Relaxed crystal structures

BaFe2S3 (Cmcm), relaxed in r2SCAN:
{"group": "Cmcm", "cell": {"a": 8.891, "b": 11.622, "c": 5.242}, "sites": [["Ba", "4c", 0, 0.1946, 0.25], ["Fe", "8e", 0.3385, 0, 0], ["S", "4c", 0, 0.6079, 0.25], ["S", "8g", 0.2066, 0.8768, 0.25]]}

BaPt2Zn3 (Cmcm), relaxed in r2SCAN:
{"group": "Cmcm", "cell": {"a": 10.576, "b": 8.259, "c": 5.503}, "sites": [["Ba", "4c", 0, 0.1633, 0.25], ["Zn", "8e", 0.2926, 0, 0], ["Zn", "4c", 0, 0.5986, 0.25], ["Pt", "8g", 0.1994, 0.764, 0.25]]}

CaPt2Zn3 (Cmcm), relaxed in r2SCAN:
{"group": "Cmcm", "cell": {"a": 9.804, "b": 8.53, "c": 5.329}, "sites": [["Ca", "4c", 0, 0.1873, 0.25], ["Zn", "8e", 0.275, 0, 0], ["Zn", "4c", 0, 0.5868, 0.25], ["Pt", "8g", 0.2028, 0.7599, 0.25]]}

Pt2CdZn3 (Cmmm), relaxed in r2SCAN:
{"group": "Cmmm", "cell": {"a": 8.57, "b": 9.116, "c": 2.812}, "sites": [["Pt", "4i", 0, 0.2348, 0], ["Cd", "2c", 0.5, 0, 0.5], ["Zn", "2d", 0, 0, 0.5], ["Zn", "4f", 0.25, 0.25, 0.5]]}

Pt2Zn3Al (Cmmm), relaxed in r2SCAN:
{"group": "Cmmm", "cell": {"a": 8.645, "b": 8.796, "c": 2.752}, "sites": [["Pt", "4g", 0.2414, 0, 0], ["Zn", "2c", 0.5, 0, 0.5], ["Zn", "4f", 0.25, 0.25, 0.5], ["Al", "2d", 0, 0, 0.5]]}

Ir2Zn3Sn (Cmcm), relaxed in r2SCAN:
{"group": "Cmcm", "cell": {"a": 8.699, "b": 8.581, "c": 5.702}, "sites": [["Sn", "4c", 0, 0.0577, 0.25], ["Ir", "8e", 0.2509, 0, 0], ["Zn", "4c", 0, 0.494, 0.25], ["Zn", "8g", 0.2289, 0.7528, 0.25]]}

V2SnSb3 (Cmcm), relaxed in r2SCAN:
{"group": "Cmcm", "cell": {"a": 9.452, "b": 9.244, "c": 5.765}, "sites": [["Sn", "4c", 0, 0.0873, 0.25], ["V", "8e", 0.259, 0, 0], ["Sb", "4c", 0, 0.398, 0.25], ["Sb", "8g", 0.1533, 0.7531, 0.25]]}

Ti2SnSb3 (Cmcm), relaxed in r2SCAN:
{"group": "Cmcm", "cell": {"a": 9.672, "b": 9.462, "c": 5.695}, "sites": [["Sn", "4c", 0, 0.0864, 0.25], ["Ti", "8e", 0.2577, 0, 0], ["Sb", "4c", 0, 0.3995, 0.25], ["Sb", "8g", 0.1524, 0.7529, 0.25]]}

Cu2ZnAl3 (Cmcm), relaxed in r2SCAN:
{"group": "Cmcm", "cell": {"a": 8.614, "b": 8.471, "c": 4.691}, "sites": [["Zn", "4c", 0, 0.0836, 0.25], ["Cu", "8e", 0.2559, 0, 0], ["Al", "4c", 0, 0.4013, 0.25], ["Al", "8g", 0.157, 0.7528, 0.25]]}
